Relaxed structures: Pm-3m HfRu(100) on F-43m ScPtSb(100)

4 cells of HfRu(100) on 2 of ScPtSb(100), with [001] along [001]; the film is strained by −1.6% and −1.6% in the plane and +1.0% along its normal. The learned potential PET-MAD placed the film on the substrate, for up to three pairs of terminations. DFT then relaxed up to 6 Å on each side of the interface, with the rest of the substrate held and the rest of the film rigid, and the same atoms of each slab alone.

The interface (16 Hf, 14 Pt, 16 Ru, 14 Sb and 14 Sc atoms), relaxed in r2SCAN+rVV10:
74
Lattice="4.482 4.482 0 -4.482 4.482 0 0 0 48" pbc="T T F"
Pt -2.237 4.48 6.806
Sb 2.245 2.415 7.799
Sb 2.243 6.547 7.803
Sc 0.034 4.483 7.986
Sc 4.453 4.484 7.985
Pt 0.003 2.242 9.505
Pt 0.002 6.724 9.506
Sc -2.237 2.239 11.065
Sc 2.244 2.247 11.065
Sb -4.476 4.483 11.087
Sb -0.001 4.483 11.087
Pt -2.241 4.482 12.652
Pt 2.241 4.482 12.652
Sc 0 0 14.237
Sb -2.241 2.241 14.237
Sb 2.241 2.241 14.237
Sc 0 4.482 14.237
Pt 0 2.241 15.822
Pt 0 6.723 15.822
Sb 0 0 17.406
Sc -2.241 2.241 17.406
Sc 2.241 2.241 17.406
Sb 0 4.482 17.406
Pt -2.241 4.482 18.991
Pt 2.241 4.482 18.991
Sc 0 0 20.576
Sb -2.241 2.241 20.576
Sb 2.241 2.241 20.576
Sc 0 4.482 20.576
Pt 0 2.241 22.16
Pt 0 6.723 22.16
Sc -2.24 2.239 23.745
Sc 2.239 2.239 23.745
Sb -0.001 4.483 23.737
Sb -0.001 8.961 23.739
Pt -2.244 4.48 25.293
Pt 2.24 4.479 25.294
Sb -2.237 2.238 26.904
Sb 2.23 2.238 26.904
Sc -0.003 4.638 26.9
Sc -0.002 8.802 26.923
Pt -0.005 2.265 28.512
Hf -2.124 6.749 29.939
Hf 2.114 6.752 29.939
Hf -0.007 0.081 30.158
Hf -0.004 4.446 30.158
Ru -2.246 4.506 31.633
Ru 2.235 4.506 31.634
Ru -0.006 2.265 31.66
Ru -0.006 6.745 31.683
Hf -0.006 0.025 33.329
Hf -2.256 2.264 33.302
Hf 2.244 2.264 33.302
Hf -0.006 4.502 33.329
Ru -0.006 2.264 34.905
Ru -2.247 4.505 34.912
Ru 2.235 4.505 34.912
Ru -0.006 6.746 34.923
Hf -0.006 0.024 36.572
Hf -2.247 2.265 36.572
Hf 2.235 2.265 36.572
Hf -0.006 4.506 36.572
Ru -0.006 2.26 38.123
Ru -2.247 4.501 38.123
Ru 2.235 4.501 38.123
Ru -0.006 6.742 38.123
Hf -0.005 0.018 39.847
Hf -2.246 2.259 39.847
Hf 2.236 2.259 39.847
Hf -0.005 4.5 39.847
Ru -0.006 2.257 41.184
Ru -2.247 4.498 41.184
Ru 2.235 4.498 41.184
Ru -0.006 6.739 41.184

The strained slab of Pm-3m HfRu(100) alone (16 Hf and 16 Ru atoms), relaxed in r2SCAN+rVV10:
32
Lattice="4.482 4.482 0 -4.482 4.482 0 0 0 25.6" pbc="T T F"
Hf -0.005 0.037 7.348
Hf -2.251 2.273 7.348
Hf 2.24 2.273 7.349
Hf -0.006 4.509 7.349
Ru -0.003 2.271 8.862
Ru -2.244 4.512 8.863
Ru 2.238 4.513 8.862
Ru -0.003 6.753 8.862
Hf -0.003 0.031 10.563
Hf -2.245 2.271 10.563
Hf 2.238 2.272 10.564
Hf -0.004 4.512 10.564
Ru -0.004 2.272 12.151
Ru -2.245 4.513 12.151
Ru 2.237 4.513 12.151
Ru -0.004 6.754 12.151
Hf -0.004 0.031 13.807
Hf -2.245 2.272 13.807
Hf 2.237 2.272 13.807
Hf -0.004 4.513 13.807
Ru -0.004 2.268 15.358
Ru -2.245 4.509 15.358
Ru 2.237 4.509 15.358
Ru -0.004 6.75 15.358
Hf -0.003 0.026 17.082
Hf -2.244 2.267 17.082
Hf 2.238 2.267 17.082
Hf -0.003 4.508 17.082
Ru -0.005 2.265 18.419
Ru -2.246 4.506 18.419
Ru 2.236 4.506 18.419
Ru -0.005 6.747 18.419

The interface (16 Hf, 14 Pt, 16 Ru, 14 Sb and 14 Sc atoms), relaxed in r2SCAN+rVV10:
74
Lattice="4.482 4.482 0 -4.482 4.482 0 0 0 48" pbc="T T F"
Pt -2.237 4.48 6.96
Sb 2.245 2.415 7.952
Sb 2.243 6.547 7.957
Sc 0.034 4.483 8.139
Sc 4.453 4.484 8.138
Pt 0.003 2.242 9.658
Pt 0.002 6.724 9.659
Sc -2.237 2.239 11.218
Sc 2.244 2.247 11.219
Sb -4.476 4.483 11.24
Sb -0.001 4.483 11.24
Pt -2.241 4.482 12.806
Pt 2.241 4.482 12.806
Sc 0 0 14.39
Sb -2.241 2.241 14.39
Sb 2.241 2.241 14.39
Sc 0 4.482 14.39
Pt 0 2.241 15.975
Pt 0 6.723 15.975
Sb 0 0 17.559
Sc -2.241 2.241 17.559
Sc 2.241 2.241 17.559
Sb 0 4.482 17.559
Pt -2.241 4.482 19.144
Pt 2.241 4.482 19.144
Sc 0 0 20.729
Sb -2.241 2.241 20.729
Sb 2.241 2.241 20.729
Sc 0 4.482 20.729
Pt 0 2.241 22.313
Pt 0 6.723 22.313
Sb -0.001 0 23.892
Sc -2.24 2.241 23.893
Sc 2.24 2.241 23.894
Sb -0.001 4.482 23.892
Pt -2.242 4.483 25.447
Pt 2.24 4.481 25.447
Sb 2.237 2.241 27.032
Sb 2.235 6.723 27.026
Sc -0.001 4.63 27.092
Sc -0.001 8.816 27.092
Pt -0.009 2.241 28.364
Ru -2.162 6.723 29.765
Ru 2.128 6.723 29.759
Ru -0.024 4.548 29.853
Ru -0.025 8.898 29.853
Hf -0.02 2.241 31.192
Hf -2.263 4.481 31.207
Hf 2.219 4.483 31.208
Hf -0.02 6.723 31.316
Ru 2.218 2.241 32.93
Ru -0.021 4.486 32.948
Ru 4.46 4.477 32.948
Ru 2.221 6.723 32.929
Hf -0.021 2.241 34.489
Hf -2.263 4.482 34.502
Hf 2.219 4.482 34.502
Hf -0.022 6.723 34.525
Ru 2.22 2.241 36.154
Ru -0.021 4.482 36.154
Ru 4.46 4.482 36.154
Ru 2.22 6.723 36.154
Hf -0.019 2.241 37.774
Hf -2.26 4.482 37.774
Hf 2.221 4.482 37.774
Hf -0.019 6.723 37.774
Ru 2.22 2.236 39.47
Ru -0.021 4.477 39.47
Ru 4.461 4.477 39.47
Ru 2.22 6.718 39.47
Hf -0.016 2.244 41.056
Hf -2.257 4.485 41.056
Hf 2.225 4.485 41.056
Hf -0.016 6.726 41.056

The strained slab of Pm-3m HfRu(100) alone (16 Hf and 16 Ru atoms), relaxed in r2SCAN+rVV10:
32
Lattice="4.482 4.482 0 -4.482 4.482 0 0 0 25.6" pbc="T T F"
Ru 2.214 2.242 7.222
Ru -0.027 4.483 7.222
Ru 4.455 4.483 7.222
Ru 2.214 6.724 7.222
Hf -0.027 2.242 8.579
Hf -2.268 4.483 8.579
Hf 2.214 4.483 8.579
Hf -0.027 6.724 8.579
Ru 2.214 2.242 10.278
Ru -0.027 4.483 10.278
Ru 4.455 4.483 10.278
Ru 2.214 6.724 10.278
Hf -0.027 2.243 11.842
Hf -2.268 4.484 11.842
Hf 2.214 4.484 11.842
Hf -0.027 6.725 11.842
Ru 2.215 2.243 13.485
Ru -0.027 4.484 13.485
Ru 4.455 4.484 13.485
Ru 2.215 6.725 13.485
Hf -0.025 2.243 15.104
Hf -2.266 4.484 15.104
Hf 2.216 4.484 15.104
Hf -0.025 6.725 15.104
Ru 2.215 2.238 16.8
Ru -0.026 4.479 16.8
Ru 4.456 4.479 16.8
Ru 2.215 6.72 16.8
Hf -0.021 2.246 18.386
Hf -2.262 4.487 18.386
Hf 2.22 4.487 18.386
Hf -0.021 6.728 18.386
